Relaxed point defects in Hf4N3C (Pm-3m)

Each is one defect in a periodic cell, named by the atoms that it adds and removes. Nearby atoms may have rearranged, and its site needn't be the most stable one. Unless it was free, the lattice is the bulk crystal's, which may come from another functional.

One interstitial H atom (C4HHf16N12), relaxed in r2SCAN with the lattice free:
33
Lattice="-4.5665 -4.5665 -4.5737 -4.5592 -4.5592 4.5592 -4.5665 4.5737 4.5665" pbc="T T T"
N -4.659 -4.644 -2.405
Hf -4.578 -2.31 -2.278
H -3.472 -3.456 -1.132
Hf -6.866 -6.851 -0.022
N -6.846 -4.557 -0.031
Hf -4.564 -4.549 -0.04
Hf -6.872 -2.274 -0.011
Hf -2.326 -2.31 -0.025
N -6.883 0 0.002
N -2.316 -0.024 -0.014
N -4.659 -2.183 0.055
C -6.809 -6.793 2.205
N -4.573 -4.557 2.242
N -9.149 -4.583 2.272
Hf -6.866 -4.566 2.263
Hf -9.16 -2.283 2.252
C -6.874 -2.276 2.27
Hf -4.593 -2.274 2.269
C -2.308 -2.292 2.262
Hf -6.892 0.011 2.289
N -4.606 0 2.279
Hf -2.306 -0.011 2.259
C -2.299 2.274 2.278
Hf -4.592 -4.576 4.532
N -9.139 -2.256 4.536
Hf -9.158 -4.546 4.554
Hf -6.856 -2.283 4.556
N -4.582 -2.294 4.568
N -6.765 -0.07 4.622
Hf -4.569 -0.01 4.562
N -4.606 2.273 4.552
Hf -9.148 -2.277 6.829
Hf -6.856 -0.004 6.835
